Relaxed structures from a DFT study of the aqueous cleavage of the Si-N bond of Si(OH)3-NH2 (a cluster model of silicon nitride) by F⁻; 1 further explicit water

They can include metastable forms and fragments. Learned potentials proposed many of the starting structures.

The reactants' complex (1 F, 7 H, 1 N, 4 O and 1 Si atoms, charge -1, singlet), relaxed in B3LYP-D4 in a continuum of water:
14
pbc="F F F"
O 1.83 -0.591 -0.394
Si 0.219 -0.463 -0.772
O -0.548 -1.128 0.521
O -0.247 1.08 -1.014
N -0.055 -1.307 -2.225
F -0.782 2.475 0.989
O -0.671 0.554 2.64
H 2.458 -0.216 -1.029
H -0.577 -0.585 1.354
H -0.468 1.664 -0.205
H 0.334 -2.24 -2.346
H -0.957 -1.233 -2.691
H 0.167 0.614 3.123
H -0.703 1.375 2.05

The products' complex (1 F, 7 H, 1 N, 4 O and 1 Si atoms, charge -1, singlet), relaxed in B3LYP-D4 in a continuum of water:
14
pbc="F F F"
O 1.398 0.012 0.946
Si 1.531 -0.305 -0.588
O 2.924 0.225 -1.323
O 0.36 0.236 -1.593
N -2.064 0.577 -0.475
F 1.575 -1.938 -0.817
O -0.817 -0.057 2.338
H 0.034 -0.059 1.791
H 3.745 0.085 -0.83
H -0.569 0.369 -1.196
H -2.79 -0.07 -0.792
H -2.453 1.519 -0.552
H -0.969 -0.985 2.569
H -1.904 0.392 0.522

An intermediate (1 F, 7 H, 1 N, 4 O and 1 Si atoms, charge -1, singlet), relaxed in B3LYP-D4 in a continuum of water:
14
pbc="F F F"
O -0.304 -1.665 -0.275
Si 0.607 -0.355 0.301
O 2.128 -0.723 0.957
O -0.164 -0.425 1.862
N 0.027 1.284 0.071
F 1.373 -0.24 -1.306
O -2.433 1.104 -1.258
H -0.075 -1.894 -1.187
H 2.815 -0.775 0.277
H -0.111 -1.299 2.272
H 0.554 1.878 -0.565
H -0.212 1.805 0.913
H -1.555 1.145 -0.78
H -2.651 0.16 -1.282

An intermediate (1 F, 7 H, 1 N, 4 O and 1 Si atoms, charge -1, singlet), relaxed in B3LYP-D4 in a continuum of water:
14
pbc="F F F"
O 1.971 -0.91 -0.178
Si 0.693 -0.113 0.572
O 0.345 1.453 0.204
O -0.35 -0.982 1.566
N -0.416 -0.751 -0.931
F 1.695 0.333 1.902
O -1.737 1.698 -1.23
H 2.799 -0.847 0.32
H -0.507 1.613 -0.379
H -0.124 -0.913 2.504
H 0.126 -0.821 -1.797
H -1.169 -0.049 -1.107
H -2.488 1.957 -0.676
H -0.839 -1.669 -0.769

An intermediate (1 F, 7 H, 1 N, 4 O and 1 Si atoms, charge -1, singlet), relaxed in B3LYP-D4 in a continuum of water:
14
pbc="F F F"
O 1.958 -1.011 -0.115
Si 0.725 -0.074 0.579
O 0.453 1.425 0.101
O -0.372 -0.894 1.58
N -0.405 -0.854 -0.925
F 1.747 0.284 1.954
O -1.664 2.246 -1.097
H 2.779 -0.961 0.394
H -0.83 1.887 -0.613
H -0.138 -0.813 2.515
H -0.047 -0.563 -1.837
H -1.372 -0.525 -0.871
H -2.4 1.729 -0.741
H -0.434 -1.877 -0.924
